Relaxed crystal structures

ThIrZn (P-62m), relaxed in r2SCAN:
{"group": "P-62m", "cell": {"a": 7.314, "c": 3.972}, "sites": [["Th", "3f", 0.4118, 0, 0], ["Ir", "1a", 0, 0, 0], ["Ir", "2d", "1/3", "2/3", 0.5], ["Zn", "3g", 0.7654, 0, 0.5]]}

LaIrGa (P-62m), no spin, relaxed in r2SCAN:
{"group": "P-62m", "cell": {"a": 7.205, "c": 4.183}, "sites": [["La", "3f", 0.4175, 0, 0], ["Ir", "1a", 0, 0, 0], ["Ir", "2d", "1/3", "2/3", 0.5], ["Ga", "3g", 0.7703, 0, 0.5]]}

CeIrGa (P-62m), relaxed in r2SCAN:
{"group": "P-62m", "cell": {"a": 7.074, "c": 4.047}, "sites": [["Ce", "3f", 0.4177, 0, 0], ["Ir", "1a", 0, 0, 0], ["Ir", "2d", "1/3", "2/3", 0.5], ["Ga", "3g", 0.7636, 0, 0.5]]}

YIrGa (P-62m), no spin, relaxed in r2SCAN:
{"group": "P-62m", "cell": {"a": 7.138, "c": 3.879}, "sites": [["Y", "3f", 0.4097, 0, 0], ["Ir", "1a", 0, 0, 0], ["Ir", "2d", "1/3", "2/3", 0.5], ["Ga", "3g", 0.7518, 0, 0.5]]}

La3Ir2PtGa3 (P-62m), relaxed in r2SCAN:
{"group": "P-62m", "cell": {"a": 7.233, "c": 4.184}, "sites": [["La", "3f", 0.4211, 0, 0], ["Pt", "1a", 0, 0, 0], ["Ir", "2d", "1/3", "2/3", 0.5], ["Ga", "3g", 0.7659, 0, 0.5]]}

LaIrZn (P-62m), relaxed in r2SCAN:
{"group": "P-62m", "cell": {"a": 7.305, "c": 4.058}, "sites": [["La", "3f", 0.4159, 0, 0], ["Ir", "1a", 0, 0, 0], ["Ir", "2d", "1/3", "2/3", 0.5], ["Zn", "3g", 0.7698, 0, 0.5]]}

La3OsIr2Ga3 (P-62m), relaxed in r2SCAN:
{"group": "P-62m", "cell": {"a": 7.335, "c": 4.055}, "sites": [["La", "3f", 0.4206, 0, 0], ["Os", "1a", 0, 0, 0], ["Ir", "2d", "1/3", "2/3", 0.5], ["Ga", "3g", 0.7692, 0, 0.5]]}

Th3CoIr2Ga3 (P-62m), no spin, relaxed in r2SCAN:
{"group": "P-62m", "cell": {"a": 7.176, "c": 4.037}, "sites": [["Th", "3f", 0.4101, 0, 0], ["Co", "1a", 0, 0, 0], ["Ir", "2d", "1/3", "2/3", 0.5], ["Ga", "3g", 0.7755, 0, 0.5]]}

Th3Ir2AuAl3 (P-62m), no spin, relaxed in r2SCAN:
{"group": "P-62m", "cell": {"a": 7.314, "c": 4.132}, "sites": [["Th", "3f", 0.4265, 0, 0], ["Au", "1a", 0, 0, 0], ["Ir", "2d", "1/3", "2/3", 0.5], ["Al", "3g", 0.7593, 0, 0.5]]}

La3Ir2PtZn3 (P-62m), relaxed in r2SCAN:
{"group": "P-62m", "cell": {"a": 7.365, "c": 4.036}, "sites": [["La", "3f", 0.42, 0, 0], ["Pt", "1a", 0, 0, 0], ["Ir", "2d", "1/3", "2/3", 0.5], ["Zn", "3g", 0.766, 0, 0.5]]}
